Relaxed structures from a DFT study of the bcc W(110) / about 10 Å of melt-quenched W2C / bcc W(110) junction

They can include metastable forms and reference structures, such as a clean host or a free molecule. Learned potentials proposed many of the starting structures, and made any amorphous part.

One of the parted halves (C22W104), relaxed in r2SCAN with the first 24 atoms held:
126
Lattice="8.9633 0 0 -4.4816 9.507 0 0 0 44" pbc="T T F"
W 2.241 0 6.5
W 6.722 0 6.5
W 0 1.584 6.5
W 4.482 1.584 6.5
W 2.241 3.169 6.5
W 6.722 3.169 6.5
W 0 4.753 6.5
W 4.482 4.753 6.5
W -2.241 6.338 6.5
W 2.241 6.338 6.5
W 0 7.922 6.5
W 4.482 7.922 6.5
W 0 0 8.741
W 4.482 0 8.741
W 2.241 1.584 8.741
W 6.722 1.584 8.741
W 0 3.169 8.741
W 4.482 3.169 8.741
W -2.241 4.753 8.741
W 2.241 4.753 8.741
W 0 6.338 8.741
W 4.482 6.338 8.741
W -2.241 7.922 8.741
W 2.241 7.922 8.741
W 6.719 -0.001 10.987
W -0.004 1.588 10.982
W 4.48 1.579 10.987
W 2.237 3.167 10.981
W 6.726 3.166 10.983
W -0.005 4.754 10.99
W 4.482 4.752 10.987
W -2.24 6.338 10.994
W 2.241 6.341 10.986
W -0.001 7.92 10.989
W 4.482 7.927 10.986
W -2.238 9.503 10.986
W -0.006 0.013 13.225
W 2.224 1.58 13.2
W 6.723 1.58 13.221
W -0.005 3.172 13.242
W 4.491 3.163 13.199
W 6.724 4.747 13.222
W 2.231 4.758 13.2
W 4.496 6.331 13.224
W -2.235 7.929 13.227
W 2.233 7.932 13.218
W -0.01 9.498 13.248
W -0.006 6.335 13.254
W 2.308 3.159 15.34
W 6.681 3.144 15.407
W 2.353 6.347 15.378
W 4.497 8.008 15.436
W 2.239 0.042 15.456
W 4.433 1.595 15.467
W 4.438 4.714 15.486
W -2.301 6.307 15.471
W 2.214 9.495 15.46
W -0.033 1.645 15.584
W 0.004 4.742 15.586
W -0.019 7.826 15.558
C 0.852 3.215 16.87
C 0.838 6.284 16.869
W 6.532 1.549 17.642
C -2.052 6.206 17.552
W 2.219 7.893 17.622
W 4.463 0.067 17.748
W 2.139 4.735 17.749
W 4.609 6.558 17.651
W -2.219 8.214 17.711
W 2.033 1.644 17.792
W 6.298 4.293 17.753
W 8.78 0.003 17.866
C 4.209 4.528 17.861
W -0.42 2.994 18.477
W 4.251 2.664 18.704
W 0.157 6.752 18.751
C 3.676 7.567 19.236
C -3.056 9.47 19.161
C 7.649 1.156 19.277
C 0.777 8.574 19.469
W -2.144 6.199 19.634
C 1.81 5.565 19.821
W 4.017 5.334 20.018
W 1.751 3.474 20.15
W -1.369 9.366 20.267
W 0.31 1.161 20.545
W 6.027 0.723 20.614
C -0.315 3.286 20.721
W 2.139 7.467 20.671
W 6.601 3.77 20.801
W 5.048 7.984 20.783
C 2.254 1.638 21.046
W 0.078 5.32 21.192
C -1.684 7.533 21.174
W 4.023 2.595 21.345
C 4.584 4.632 21.858
C 6.021 2.206 22.159
C 1.296 8.775 22.202
W -2.641 6.025 22.3
W 3.481 9.132 22.669
W -0.938 2.315 22.848
W 2.054 0.933 22.987
W 3.882 6.31 22.973
W -0.896 7.994 23.027
W 1.4 6.837 23.226
W 2.021 4.029 23.294
C 3.479 2.389 23.416
W 5.181 3.637 23.595
W 5.471 0.708 23.658
W -0.8 4.89 23.683
W -3.434 8.101 24.28
C 7.357 0.924 24.61
W 0.457 1.045 25.007
W 2.685 8.183 25.127
C -1.748 7.412 25.203
W 6.066 5.539 25.294
C 4.29 6.823 25.272
W 3.243 2.445 25.39
W 6.979 2.888 25.375
W 3.075 5.194 25.393
W -1.058 9.304 25.394
W 0.795 3.676 25.477
W 0.114 6.613 25.511
C 0.824 8.717 25.697
C 4.801 3.837 25.766
C -1.006 4.701 25.898

One of the parted halves (W60), relaxed in r2SCAN with the first 24 atoms held:
60
Lattice="8.9633 0 0 -4.4816 9.507 0 0 0 44" pbc="T T F"
W 0.768 0.885 34.471
W 5.249 0.885 34.471
W 3.009 2.469 34.471
W 7.49 2.469 34.471
W 0.768 4.054 34.471
W 5.249 4.054 34.471
W -1.473 5.638 34.471
W 3.009 5.638 34.471
W 0.768 7.223 34.471
W 5.249 7.223 34.471
W -1.473 8.807 34.471
W 3.009 8.807 34.471
W 3.009 0.885 36.712
W 7.49 0.885 36.712
W 0.768 2.469 36.712
W 5.249 2.469 36.712
W -1.473 4.054 36.712
W 3.009 4.054 36.712
W 0.768 5.638 36.712
W 5.249 5.638 36.712
W -1.473 7.223 36.712
W 3.009 7.223 36.712
W -3.714 8.807 36.712
W 0.768 8.807 36.712
W 3.008 0.885 27.823
W 7.49 0.885 27.823
W 0.767 2.469 27.823
W 5.249 2.469 27.822
W -1.473 4.054 27.823
W 3.009 4.054 27.823
W 0.768 5.638 27.823
W 5.249 5.638 27.823
W -1.473 7.222 27.823
W 3.008 7.223 27.823
W -3.714 8.807 27.823
W 0.767 8.807 27.823
W 0.768 0.885 29.98
W 5.249 0.885 29.98
W 3.008 2.469 29.98
W 7.49 2.469 29.981
W 0.768 4.054 29.98
W 5.249 4.054 29.98
W -1.473 5.638 29.98
W 3.008 5.638 29.98
W 0.768 7.223 29.98
W 5.249 7.223 29.981
W -1.473 8.807 29.981
W 3.008 8.807 29.98
W 3.009 0.885 32.228
W 7.49 0.885 32.228
W 0.768 2.469 32.227
W 5.249 2.469 32.227
W -1.473 4.054 32.227
W 3.009 4.054 32.227
W 0.768 5.638 32.227
W 5.249 5.638 32.227
W -1.473 7.223 32.227
W 3.009 7.223 32.228
W -3.714 8.807 32.227
W 0.768 8.807 32.227
